Relaxed structures from a DFT study of interstitial Cu at the I3 (T2) stacking fault on (0001) in Si (P63/mmc)

They can include metastable forms, forms that only their symmetry keeps from distorting, and reference structures, such as a clean host or a free molecule. Many lattices were held, and may come from another functional. Learned potentials proposed many of the starting structures, and made any amorphous part.

A periodic cell with the fault and a point defect at one site (1 Cu and 240 Si atoms, charge +1), relaxed in r2SCAN:
241
Lattice="11.487 -6.632 0 0 13.264 0 0 0 31.6319" pbc="T T T"
Si 9.568 -3.318 0.024
Si 3.824 -0.003 0.023
Si 7.655 -0.003 0.023
Si 11.483 -0.002 0.024
Si 1.909 3.313 0.023
Si 5.739 3.314 0.024
Si 9.569 3.313 0.023
Si 3.825 6.631 0.023
Si 7.654 6.631 0.024
Si 11.483 6.63 0.024
Si 1.91 9.946 0.024
Si 5.739 9.945 0.024
Si 9.568 -3.318 2.39
Si 3.824 -0.002 2.391
Si 7.655 -0.003 2.391
Si 11.483 -0.002 2.39
Si 1.909 3.313 2.391
Si 5.739 3.314 2.391
Si 9.569 3.313 2.391
Si 3.825 6.631 2.391
Si 7.654 6.631 2.391
Si 11.483 6.63 2.39
Si 1.91 9.946 2.39
Si 5.739 9.946 2.39
Si 11.482 -4.424 3.187
Si 5.739 -1.108 3.184
Si 9.57 -1.108 3.187
Si 3.825 2.209 3.186
Si 7.654 2.208 3.186
Si 11.484 2.208 3.187
Si 1.91 5.525 3.184
Si 5.739 5.525 3.187
Si 9.569 5.525 3.185
Si 3.825 8.842 3.187
Si 7.654 8.842 3.187
Si 1.909 12.156 3.187
Si 11.481 -4.424 5.554
Si 5.74 -1.11 5.551
Si 9.571 -1.109 5.554
Si 3.824 2.208 5.554
Si 7.656 2.208 5.554
Si 11.485 2.208 5.554
Si 1.908 5.526 5.551
Si 5.74 5.526 5.554
Si 9.571 5.526 5.551
Si 3.825 8.843 5.554
Si 7.655 8.843 5.554
Si 1.909 12.156 5.554
Si 3.825 -0.006 6.345
Si 7.654 -0.006 6.345
Si 1.908 3.316 6.345
Si 5.74 3.314 6.347
Si 9.572 3.316 6.345
Si 3.822 6.632 6.345
Si 7.657 6.632 6.345
Si 9.568 -3.318 6.354
Si 11.482 -0.001 6.353
Si 11.484 6.631 6.353
Si 1.911 9.946 6.354
Si 5.74 9.945 6.353
Si 9.569 -3.318 8.723
Si 3.825 -0.011 8.71
Si 7.657 -0.011 8.71
Si 11.483 -0.002 8.722
Si 1.904 3.317 8.71
Si 5.741 3.314 8.714
Si 9.578 3.318 8.71
Si 3.819 6.636 8.71
Si 7.661 6.636 8.71
Si 11.484 6.631 8.722
Si 1.911 9.946 8.723
Si 5.74 9.946 8.722
Si 11.483 -4.423 9.52
Si 5.741 -1.107 9.517
Si 9.57 -1.108 9.52
Si 3.816 2.203 9.487
Si 7.666 2.203 9.488
Si 11.485 2.209 9.52
Si 1.912 5.525 9.517
Si 5.74 5.537 9.488
Si 9.569 5.525 9.517
Si 3.825 8.842 9.52
Si 7.655 8.842 9.52
Si 1.911 12.157 9.52
Si 3.794 2.19 11.85
Si 7.688 2.19 11.85
Si 5.741 5.563 11.85
Si 11.483 -4.422 11.891
Si 5.741 -1.109 11.887
Si 9.57 -1.109 11.891
Si 11.485 2.209 11.891
Si 1.91 5.526 11.887
Si 9.572 5.526 11.887
Si 3.824 8.843 11.891
Si 7.656 8.842 11.891
Si 1.912 12.156 11.891
Si 5.74 3.315 12.487
Si 9.57 -3.318 12.688
Si 3.829 -0.005 12.685
Si 7.653 -0.005 12.685
Si 11.483 -0.001 12.685
Si 1.91 3.318 12.685
Si 9.571 3.318 12.686
Si 3.822 6.631 12.685
Si 7.659 6.63 12.686
Si 11.485 6.631 12.685
Si 1.911 9.947 12.688
Si 5.74 9.945 12.685
Si 5.744 3.316 14.785
Si 5.741 -3.308 15.035
Si 9.571 -3.318 15.038
Si 3.814 0.003 15.04
Si 7.669 0.002 15.041
Si 1.909 3.302 15.04
Si 9.573 3.302 15.041
Si 0.006 6.626 15.035
Si 3.836 6.642 15.041
Si 7.646 6.64 15.041
Si 11.477 6.626 15.035
Si 1.912 9.948 15.038
Si 3.827 -2.209 15.837
Si 7.656 -2.21 15.837
Si 1.902 1.098 15.839
Si 5.741 1.118 15.791
Si 9.581 1.098 15.838
Si 0 4.418 15.837
Si 3.837 4.415 15.791
Si 7.642 4.413 15.793
Si 11.482 4.419 15.837
Si 1.914 7.736 15.837
Si 5.741 7.749 15.839
Si 9.568 7.734 15.837
Cu 5.718 3.308 17.024
Si 3.827 -2.209 18.208
Si 7.656 -2.21 18.208
Si 1.902 1.098 18.207
Si 9.581 1.097 18.207
Si 0 4.418 18.208
Si 11.482 4.418 18.208
Si 1.914 7.736 18.208
Si 5.741 7.749 18.207
Si 9.568 7.734 18.209
Si 5.741 1.117 18.255
Si 3.837 4.415 18.256
Si 7.642 4.412 18.253
Si 5.741 -3.308 19.011
Si 9.571 -3.318 19.007
Si 3.814 0.002 19.006
Si 7.669 0.001 19.005
Si 1.908 3.302 19.006
Si 9.573 3.302 19.005
Si 0.006 6.626 19.011
Si 3.836 6.642 19.005
Si 7.646 6.64 19.005
Si 11.477 6.626 19.011
Si 1.912 9.948 19.007
Si 5.744 3.316 19.263
Si 9.57 -3.319 21.358
Si 3.829 -0.006 21.361
Si 7.653 -0.006 21.36
Si 11.483 -0.002 21.36
Si 1.91 3.317 21.361
Si 9.571 3.318 21.36
Si 3.822 6.63 21.361
Si 7.659 6.629 21.36
Si 11.485 6.63 21.361
Si 1.911 9.946 21.358
Si 5.741 9.945 21.36
Si 5.741 3.314 21.56
Si 11.483 -4.423 22.155
Si 5.741 -1.11 22.158
Si 9.57 -1.11 22.154
Si 3.794 2.189 22.197
Si 7.688 2.189 22.197
Si 11.486 2.209 22.154
Si 1.91 5.526 22.158
Si 9.572 5.526 22.158
Si 5.741 5.563 22.197
Si 3.825 8.842 22.154
Si 7.656 8.841 22.154
Si 1.912 12.155 22.155
Si 11.484 -4.424 24.526
Si 5.741 -1.107 24.529
Si 9.57 -1.109 24.526
Si 11.485 2.208 24.525
Si 1.912 5.524 24.529
Si 9.57 5.524 24.529
Si 3.825 8.841 24.526
Si 7.655 8.841 24.525
Si 1.912 12.156 24.526
Si 3.816 2.202 24.559
Si 7.667 2.202 24.559
Si 5.741 5.537 24.559
Si 9.569 -3.319 25.323
Si 3.825 -0.011 25.336
Si 7.657 -0.012 25.336
Si 11.484 -0.003 25.323
Si 1.904 3.316 25.336
Si 5.741 3.313 25.332
Si 9.578 3.317 25.336
Si 3.819 6.635 25.336
Si 7.662 6.635 25.336
Si 11.485 6.63 25.324
Si 1.911 9.946 25.323
Si 5.74 9.945 25.323
Si 9.569 -3.319 27.692
Si 3.825 -0.006 27.701
Si 7.655 -0.006 27.701
Si 11.483 -0.002 27.692
Si 1.908 3.315 27.701
Si 5.74 3.313 27.7
Si 9.572 3.315 27.701
Si 3.823 6.631 27.701
Si 7.657 6.631 27.701
Si 11.484 6.63 27.693
Si 1.911 9.946 27.692
Si 5.74 9.944 27.692
Si 11.482 -4.424 28.492
Si 5.74 -1.111 28.495
Si 9.571 -1.109 28.492
Si 3.825 2.207 28.492
Si 7.656 2.207 28.492
Si 11.486 2.207 28.492
Si 1.909 5.526 28.495
Si 5.74 5.526 28.493
Si 9.572 5.526 28.495
Si 3.825 8.842 28.492
Si 7.655 8.842 28.492
Si 1.91 12.155 28.492
Si 11.482 -4.424 30.859
Si 5.739 -1.108 30.861
Si 9.569 -1.108 30.859
Si 3.825 2.209 30.86
Si 7.654 2.208 30.86
Si 11.484 2.208 30.859
Si 1.91 5.525 30.861
Si 5.74 5.525 30.86
Si 9.569 5.525 30.861
Si 3.825 8.842 30.859
Si 7.654 8.842 30.859
Si 1.91 12.156 30.859

A periodic cell with the fault and a point defect at one site (1 Cu and 240 Si atoms, charge +1), relaxed in r2SCAN:
241
Lattice="11.487 -6.632 0 0 13.264 0 0 0 31.6319" pbc="T T T"
Si 5.744 -3.315 0.032
Si 9.549 -3.3 0.033
Si 3.843 -0.006 0.047
Si 7.657 0 0.032
Si 1.917 3.328 0.047
Si 5.773 3.333 0.034
Si 9.576 3.317 0.032
Si 0.002 6.63 0.032
Si 3.83 6.63 0.032
Si 7.662 6.633 0.032
Si 11.477 6.625 0.047
Si 1.916 9.92 0.033
Si 5.744 -3.317 2.399
Si 9.573 -3.316 2.403
Si 0.001 0 2.415
Si 3.829 0 2.416
Si 7.658 -0.001 2.4
Si 1.915 3.314 2.415
Si 5.745 3.316 2.403
Si 9.574 3.315 2.399
Si 0.001 6.632 2.399
Si 3.829 6.631 2.399
Si 7.659 6.631 2.399
Si 1.916 9.948 2.402
Si 5.748 -1.108 3.201
Si 9.574 -1.104 3.198
Si -0.001 2.211 3.205
Si 3.832 2.211 3.204
Si 7.661 2.209 3.199
Si 1.915 5.53 3.201
Si 5.744 5.528 3.198
Si 9.57 5.524 3.201
Si 0 8.842 3.198
Si 3.831 8.842 3.198
Si 7.658 8.841 3.198
Si 1.916 12.156 3.204
Si 7.658 -4.422 5.567
Si 1.915 -1.107 5.572
Si 5.745 -1.106 5.57
Si 9.573 -1.106 5.567
Si -0.001 2.21 5.572
Si 3.831 2.211 5.572
Si 7.658 2.21 5.567
Si 1.915 5.526 5.569
Si 5.744 5.526 5.567
Si 9.573 5.526 5.569
Si 0.001 8.842 5.567
Si 3.829 8.842 5.567
Si 9.571 -3.316 6.367
Si 3.83 -0.001 6.367
Si 7.659 0 6.365
Si 1.915 3.316 6.367
Si 5.745 3.316 6.366
Si 9.573 3.314 6.365
Si -0.001 6.631 6.365
Si 3.829 6.631 6.365
Si 7.658 6.631 6.365
Si 1.915 9.946 6.366
Si 5.744 9.947 6.365
Si 0 13.262 6.367
Si 5.743 -3.317 8.733
Si 9.572 -3.317 8.734
Si 0 -0.001 8.735
Si 3.829 -0.001 8.735
Si 7.658 0 8.733
Si 1.914 3.315 8.734
Si 5.744 3.316 8.734
Si 9.572 3.315 8.733
Si -0.001 6.631 8.733
Si 3.828 6.632 8.733
Si 7.657 6.632 8.733
Si 1.914 9.947 8.734
Si 7.658 -4.422 9.53
Si 1.915 -1.106 9.53
Si 5.744 -1.106 9.53
Si 9.572 -1.106 9.53
Si 0 2.21 9.531
Si 3.829 2.21 9.53
Si 7.658 2.21 9.53
Si 1.914 5.527 9.53
Si 5.743 5.527 9.53
Si 9.572 5.526 9.53
Si 0 8.842 9.53
Si 3.829 8.842 9.53
Si 7.657 -4.421 11.9
Si 1.914 -1.105 11.9
Si 5.743 -1.105 11.9
Si 9.572 -1.105 11.9
Si -0.001 2.211 11.9
Si 3.828 2.211 11.9
Si 7.657 2.211 11.9
Si 1.914 5.527 11.9
Si 5.743 5.527 11.9
Si 9.572 5.527 11.9
Si -0.001 8.843 11.9
Si 3.828 8.843 11.9
Si 5.743 -3.316 12.692
Si 9.572 -3.316 12.692
Si -0.001 0 12.692
Si 3.828 0 12.692
Si 7.657 0 12.692
Si 1.914 3.316 12.692
Si 5.743 3.316 12.692
Si 9.572 3.316 12.692
Si -0.001 6.632 12.692
Si 3.828 6.632 12.692
Si 7.657 6.632 12.692
Si 1.914 9.948 12.692
Si 5.743 -3.315 15.042
Si 9.572 -3.315 15.043
Si -0.001 0.001 15.043
Si 3.828 0.001 15.043
Si 7.657 0.001 15.042
Si 1.914 3.317 15.042
Si 5.743 3.317 15.042
Si 9.572 3.317 15.042
Si 0 6.633 15.042
Si 3.828 6.633 15.042
Si 7.657 6.633 15.042
Si 1.914 9.949 15.042
Si 9.571 -5.526 15.834
Si 3.828 -2.21 15.834
Si 7.657 -2.21 15.834
Si 1.914 1.106 15.834
Si 5.743 1.106 15.834
Si 9.572 1.106 15.834
Si -0.001 4.422 15.834
Si 3.828 4.422 15.834
Si 7.657 4.422 15.834
Si 1.914 7.738 15.834
Si 5.743 7.738 15.834
Si -0.001 11.054 15.834
Si 9.571 -5.526 18.206
Si 3.828 -2.21 18.205
Si 7.657 -2.21 18.206
Si 1.914 1.106 18.205
Si 5.743 1.106 18.206
Si 9.572 1.106 18.205
Si -0.001 4.423 18.206
Si 3.828 4.422 18.205
Si 7.657 4.422 18.205
Si 1.914 7.738 18.205
Si 5.743 7.738 18.205
Si -0.001 11.054 18.205
Si 5.743 -3.315 18.998
Si 9.572 -3.315 18.997
Si -0.001 0.001 18.996
Si 3.829 0.001 18.996
Si 7.658 0.001 18.998
Si 1.914 3.317 18.996
Si 5.743 3.317 18.997
Si 9.572 3.317 18.997
Si -0.001 6.633 18.998
Si 3.828 6.633 18.997
Si 7.657 6.633 18.997
Si 1.914 9.949 18.997
Si 11.485 -6.632 21.347
Si 5.742 -3.316 21.348
Si 9.57 -3.315 21.347
Si 3.829 0 21.347
Si 7.658 0.001 21.348
Si 11.486 0.001 21.348
Si 1.914 3.317 21.347
Si 5.744 3.317 21.347
Si 9.572 3.316 21.348
Si 3.828 6.633 21.348
Si 7.657 6.633 21.348
Si 1.914 9.947 21.347
Si 7.657 -4.421 22.141
Si 11.485 -4.42 22.137
Si 1.914 -1.106 22.136
Si 5.744 -1.105 22.139
Si 9.572 -1.105 22.141
Si 3.83 2.212 22.136
Si 7.658 2.211 22.141
Si 1.914 5.528 22.139
Si 5.743 5.527 22.141
Si 9.571 5.527 22.139
Si 0 8.843 22.141
Si 3.828 8.843 22.141
Si 11.485 -4.42 24.506
Si 5.747 -1.107 24.509
Si 9.573 -1.103 24.512
Si 3.831 2.212 24.506
Si 7.66 2.21 24.511
Si 1.915 5.53 24.51
Si 5.744 5.529 24.511
Si 9.57 5.525 24.509
Si -0.001 8.842 24.512
Si 3.831 8.842 24.512
Si 7.657 8.842 24.512
Si 1.915 12.157 24.506
Si 5.743 -3.316 25.311
Si 9.572 -3.315 25.307
Si 0.001 0 25.295
Si 3.828 0.001 25.295
Si 7.658 0 25.31
Si 1.915 3.315 25.295
Si 5.745 3.317 25.306
Si 9.573 3.316 25.31
Si 0 6.632 25.31
Si 3.829 6.632 25.31
Si 7.659 6.632 25.31
Si 1.915 9.948 25.307
Si 5.743 -3.315 27.678
Si 9.547 -3.299 27.676
Si 3.843 -0.006 27.663
Si 7.657 0.001 27.678
Si 1.917 3.329 27.664
Si 5.775 3.334 27.675
Si 9.576 3.317 27.678
Si 0.002 6.63 27.678
Si 3.83 6.63 27.678
Si 7.662 6.633 27.677
Si 11.476 6.626 27.663
Si 1.916 9.919 27.676
Si 11.47 -4.411 28.462
Si 5.749 -1.108 28.488
Si 9.573 -1.096 28.488
Si 3.854 2.223 28.46
Si 7.668 2.207 28.487
Si 11.483 2.206 28.487
Si 1.916 5.531 28.488
Si 5.747 5.537 28.487
Si 9.57 5.524 28.488
Si 3.837 8.838 28.487
Si 7.652 8.84 28.488
Si 1.916 12.141 28.463
Cu 1.927 1.128 29.655
Si 11.472 -4.413 30.879
Si 5.748 -1.108 30.855
Si 9.573 -1.096 30.855
Si 3.851 2.221 30.881
Si 7.668 2.207 30.854
Si 11.483 2.206 30.854
Si 1.916 5.531 30.854
Si 5.746 5.536 30.854
Si 9.57 5.524 30.854
Si 3.837 8.838 30.854
Si 7.653 8.84 30.855
Si 1.916 12.144 30.878

A periodic cell with the fault and a point defect at one site (1 Cu and 240 Si atoms, charge +1), relaxed in r2SCAN:
241
Lattice="11.487 -6.632 0 0 13.264 0 0 0 31.6319" pbc="T T T"
Si 5.741 -3.315 0.015
Si 9.571 -3.314 0.016
Si 7.657 0.003 0.015
Si 11.482 0.003 0.015
Si 1.903 3.326 0
Si 5.748 3.319 0.012
Si 9.572 3.32 0.014
Si 3.826 6.632 0.014
Si 7.653 6.637 0.015
Si 11.473 6.638 0
Si 1.915 9.943 0.012
Si 3.876 -0.028 2.24
Si 9.581 -3.32 2.385
Si 7.672 -0.006 2.384
Si 1.9 3.333 2.367
Si 5.792 3.325 2.384
Si 9.583 3.319 2.382
Si -0.001 6.631 2.383
Si 3.832 6.621 2.382
Si 7.659 6.634 2.383
Si 11.465 6.637 2.367
Si 1.931 9.901 2.384
Si 5.756 9.939 2.384
Si 3.843 2.27 3.13
Si 1.87 12.117 3.129
Si 7.67 -4.424 3.192
Si 5.755 -1.111 3.178
Si 9.581 -1.113 3.192
Si 0.009 2.206 3.19
Si 7.684 2.199 3.193
Si 1.913 5.534 3.191
Si 5.75 5.531 3.192
Si 9.566 5.526 3.191
Si 0 8.836 3.192
Si 3.852 8.827 3.193
Cu 3.152 0.391 4.374
Si 7.67 -4.424 5.56
Si 5.755 -1.112 5.572
Si 9.581 -1.113 5.56
Si 0.008 2.206 5.561
Si 7.684 2.199 5.559
Si 3.843 2.27 5.621
Si 1.913 5.534 5.56
Si 5.75 5.531 5.56
Si 9.566 5.525 5.561
Si -0.001 8.836 5.56
Si 3.852 8.827 5.559
Si 1.87 12.117 5.62
Si 9.58 -3.32 6.367
Si 7.672 -0.006 6.367
Si 1.9 3.333 6.385
Si 5.792 3.325 6.368
Si 9.583 3.319 6.37
Si -0.001 6.631 6.369
Si 3.832 6.621 6.37
Si 7.659 6.634 6.369
Si 11.465 6.637 6.385
Si 1.931 9.902 6.367
Si 5.756 9.939 6.367
Si 3.876 -0.027 6.51
Si 5.741 -3.315 8.736
Si 9.57 -3.314 8.736
Si 7.656 0.002 8.736
Si 11.481 0.003 8.736
Si 5.748 3.318 8.739
Si 9.571 3.32 8.737
Si 3.825 6.631 8.737
Si 7.653 6.636 8.736
Si 1.915 9.943 8.738
Si 3.81 0.011 8.845
Si 1.902 3.326 8.751
Si 11.473 6.638 8.751
Si 7.656 -4.418 9.537
Si 11.48 -4.417 9.547
Si 5.751 -1.11 9.549
Si 9.569 -1.105 9.537
Si 7.66 2.211 9.538
Si 11.483 2.212 9.536
Si 1.908 5.536 9.542
Si 5.741 5.53 9.537
Si 9.561 5.528 9.542
Si 3.83 8.841 9.538
Si 3.824 2.241 9.557
Si 1.886 12.147 9.557
Si 7.657 -4.419 11.907
Si 11.484 -4.419 11.915
Si 5.744 -1.105 11.918
Si 9.571 -1.104 11.907
Si 3.827 2.221 11.923
Si 7.656 2.212 11.908
Si 11.484 2.212 11.907
Si 1.911 5.532 11.911
Si 5.741 5.529 11.907
Si 9.567 5.528 11.911
Si 3.828 8.844 11.908
Si 1.905 12.156 11.923
Si 9.569 -3.313 12.703
Si 3.825 0.002 12.701
Si 7.659 0.002 12.703
Si 11.483 0.003 12.702
Si 1.909 3.322 12.707
Si 5.746 3.321 12.706
Si 9.57 3.317 12.701
Si 3.827 6.634 12.701
Si 7.654 6.635 12.702
Si 11.479 6.634 12.707
Si 1.912 9.944 12.705
Si 5.742 9.947 12.703
Si 11.484 -6.629 15.055
Si 5.742 -3.314 15.053
Si 9.57 -3.313 15.052
Si 3.827 0.003 15.051
Si 7.658 0.003 15.053
Si 11.485 0.003 15.052
Si 1.912 3.32 15.055
Si 5.744 3.32 15.054
Si 9.571 3.318 15.051
Si 3.828 6.635 15.051
Si 7.656 6.635 15.052
Si 1.913 9.948 15.054
Si 9.569 -5.524 15.844
Si 3.828 -2.208 15.842
Si 7.656 -2.208 15.843
Si 11.484 -2.207 15.844
Si 1.912 1.108 15.843
Si 5.742 1.108 15.842
Si 9.571 1.108 15.844
Si 3.828 4.424 15.843
Si 7.658 4.425 15.844
Si 11.485 4.423 15.843
Si 1.913 7.738 15.844
Si 5.742 7.739 15.844
Si 9.571 -5.524 18.215
Si 3.828 -2.208 18.213
Si 7.657 -2.208 18.214
Si 11.486 -2.208 18.214
Si 1.913 1.108 18.214
Si 5.743 1.108 18.213
Si 9.572 1.108 18.214
Si 3.829 4.424 18.214
Si 7.658 4.424 18.214
Si 1.914 7.739 18.214
Si 5.743 7.74 18.214
Si -0.001 11.056 18.214
Si 5.743 -3.313 19.005
Si 9.571 -3.313 19.005
Si -0.001 0.002 19.004
Si 3.828 0.003 19.004
Si 7.657 0.003 19.005
Si 1.914 3.319 19.004
Si 5.743 3.319 19.004
Si 9.572 3.319 19.005
Si -0.001 6.635 19.005
Si 3.828 6.635 19.005
Si 7.657 6.635 19.005
Si 1.914 9.95 19.004
Si 11.485 -6.63 21.354
Si 5.742 -3.313 21.354
Si 9.571 -3.313 21.354
Si 3.828 0.003 21.354
Si 7.657 0.003 21.354
Si 11.486 0.003 21.354
Si 1.913 3.319 21.354
Si 5.743 3.319 21.354
Si 9.572 3.319 21.354
Si 3.828 6.634 21.354
Si 7.657 6.635 21.354
Si 1.914 9.95 21.354
Si 7.657 -4.419 22.145
Si 11.486 -4.418 22.144
Si 1.914 -1.103 22.145
Si 5.742 -1.102 22.146
Si 9.572 -1.102 22.145
Si 3.828 2.213 22.145
Si 7.658 2.213 22.145
Si 1.914 5.53 22.145
Si 5.743 5.529 22.145
Si 9.571 5.529 22.145
Si -0.001 8.845 22.145
Si 3.828 8.845 22.145
Si 7.657 -4.418 24.514
Si 11.484 -4.418 24.513
Si 1.912 -1.103 24.514
Si 5.742 -1.102 24.515
Si 9.571 -1.102 24.514
Si 3.828 2.214 24.514
Si 7.658 2.214 24.513
Si 11.485 2.213 24.513
Si 1.913 5.531 24.514
Si 5.742 5.53 24.514
Si 9.569 5.529 24.514
Si 3.828 8.845 24.513
Si 11.483 -6.629 25.307
Si 5.742 -3.314 25.309
Si 9.57 -3.313 25.31
Si 3.827 0.003 25.31
Si 7.657 0.003 25.309
Si 11.485 0.003 25.311
Si 1.912 3.32 25.307
Si 5.744 3.32 25.308
Si 9.571 3.319 25.311
Si 3.828 6.634 25.311
Si 7.656 6.636 25.311
Si 1.913 9.949 25.307
Si 11.479 -6.629 27.673
Si 5.742 -3.316 27.676
Si 9.569 -3.312 27.677
Si 3.825 0.003 27.679
Si 7.659 0.003 27.676
Si 11.483 0.003 27.678
Si 1.909 3.323 27.673
Si 5.746 3.322 27.674
Si 9.571 3.318 27.679
Si 3.827 6.634 27.679
Si 7.654 6.636 27.678
Si 1.912 9.945 27.674
Si 7.657 -4.418 28.478
Si 11.484 -4.418 28.469
Si 5.744 -1.104 28.466
Si 9.571 -1.103 28.478
Si 3.828 2.222 28.461
Si 7.657 2.213 28.476
Si 11.485 2.213 28.477
Si 1.911 5.532 28.474
Si 5.742 5.53 28.477
Si 9.567 5.529 28.474
Si 3.828 8.845 28.476
Si 1.905 12.156 28.461
Si 7.657 -4.417 30.846
Si 11.48 -4.416 30.836
Si 5.752 -1.109 30.833
Si 9.569 -1.104 30.846
Si 3.825 2.242 30.826
Si 7.66 2.212 30.845
Si 11.483 2.212 30.846
Si 1.908 5.536 30.841
Si 5.741 5.531 30.847
Si 9.562 5.529 30.841
Si 3.83 8.842 30.845
Si 1.886 12.148 30.826
Si 3.81 0.011 31.537
